Relaxed structures: In0.5Ga0.5P/In0.5Al0.375Ga0.125P on GaAs0.75P0.25(001)

Each layer is strained to the substrate's lattice, and an alloy is one quasirandom cell.

Bulk In0.5Al0.375Ga0.125P, strained in its (001) plane (6 Al, 2 Ga, 8 In and 16 P atoms), relaxed in r2SCAN+rVV10:
32
Lattice="7.9154 0 0 0 7.9154 0 0 0 11.4626" pbc="T T T"
Ga 3.993 3.991 0.661
In 7.882 3.992 0.662
In 3.994 7.88 0.663
In 7.878 7.877 0.663
P 2.088 3.96 2.031
P 5.827 4.069 2.146
P 1.977 0.004 2.15
P 5.937 7.809 2.268
In 2.019 2.021 3.636
In 5.899 2.017 3.635
In 2.018 5.9 3.635
Al 5.901 5.901 3.634
P 7.81 5.824 5.015
P 0.001 2.085 5.131
P 4.071 5.934 5.132
P 3.959 1.977 5.248
Al 3.985 3.988 6.499
Ga 7.879 3.991 6.492
Al 3.989 7.882 6.508
In 7.877 7.879 6.503
P 1.975 4.069 7.77
P 5.932 3.961 7.881
P 2.085 7.807 7.882
P 5.821 0.001 7.995
In 2.015 2.016 9.26
Al 5.907 2.014 9.267
Al 2.009 5.901 9.256
Al 5.908 5.905 9.262
P 0.001 5.934 10.516
P 7.81 1.977 10.628
P 3.96 5.826 10.63
P 4.072 2.085 10.742

A superlattice of the two layers (7 Al, 15 Ga, 26 In and 48 P atoms), relaxed in r2SCAN:
96
Lattice="7.9154 0 0 0 7.9154 0 0 0 34.3497" pbc="T T T"
Ga 3.99 3.989 0.707
Ga 7.88 3.996 0.694
Ga 3.997 7.875 0.718
In 7.881 7.878 0.707
P 1.976 3.984 1.953
P 5.935 4.043 2.071
P 2.089 7.9 2.066
P 5.829 7.818 2.184
In 2.024 2.022 3.531
Ga 5.898 5.893 3.537
In 5.903 2.01 3.567
In 2.014 5.902 3.568
P 7.798 5.932 4.906
P 0.016 1.972 5.025
P 4.074 5.827 5.028
P 3.954 2.089 5.147
Ga 3.998 3.996 6.506
In 7.881 3.991 6.498
In 3.993 7.88 6.501
In 7.873 7.871 6.501
P 2.086 4.067 7.87
P 5.833 3.96 7.984
P 1.976 7.803 7.986
P 5.932 0.005 8.1
In 2.012 2.012 9.339
Ga 2.016 5.898 9.334
Ga 5.905 5.906 9.343
Ga 5.898 2.016 9.355
P 0.003 5.832 10.601
P 7.807 2.086 10.71
P 3.961 5.932 10.709
P 4.062 1.977 10.817
Ga 3.986 3.988 12.074
Ga 7.878 3.996 12.063
Ga 3.994 7.878 12.083
In 7.882 7.882 12.078
P 1.974 3.954 13.321
P 2.089 0.01 13.435
P 5.932 4.067 13.433
P 5.826 7.802 13.547
In 2.024 2.021 14.933
In 5.904 2.013 14.903
In 2.01 5.901 14.904
Ga 5.895 5.896 14.92
P 7.814 5.933 16.27
P 7.905 1.975 16.394
P 4.049 5.829 16.391
P 3.984 2.086 16.514
Ga 3.997 3.996 17.866
In 7.879 3.994 17.87
In 3.996 7.879 17.873
In 7.872 7.872 17.87
P 2.088 3.986 19.228
P 5.827 4.057 19.35
P 1.975 7.904 19.349
P 5.936 7.818 19.473
In 2.019 2.025 20.807
In 5.899 2.018 20.836
In 2.017 5.904 20.844
Al 5.9 5.901 20.82
P 7.804 5.825 22.2
P 0.008 2.087 22.31
P 4.076 5.935 22.318
P 3.951 1.978 22.428
Al 3.984 3.987 23.671
Ga 7.878 3.991 23.665
Al 3.988 7.884 23.679
In 7.877 7.881 23.673
P 1.975 4.07 24.933
P 5.93 3.96 25.043
P 2.084 7.807 25.044
P 5.82 0.003 25.157
In 2.015 2.016 26.411
Al 5.907 2.015 26.417
Al 2.008 5.902 26.406
Al 5.908 5.905 26.412
P 0.001 5.934 27.657
P 7.809 1.977 27.77
P 3.958 5.827 27.768
P 4.073 2.086 27.882
Ga 3.991 3.992 29.252
In 7.882 3.992 29.258
In 3.992 7.88 29.254
In 7.877 7.877 29.257
P 2.088 3.952 30.617
P 1.977 0.013 30.737
P 5.824 4.077 30.729
P 5.934 7.801 30.851
In 2.024 2.021 32.231
In 5.904 2.017 32.19
In 2.017 5.902 32.197
Al 5.9 5.902 32.218
P 7.822 5.826 33.577
P 7.9 2.086 33.697
P 4.053 5.933 33.692
P 3.988 1.974 33.81
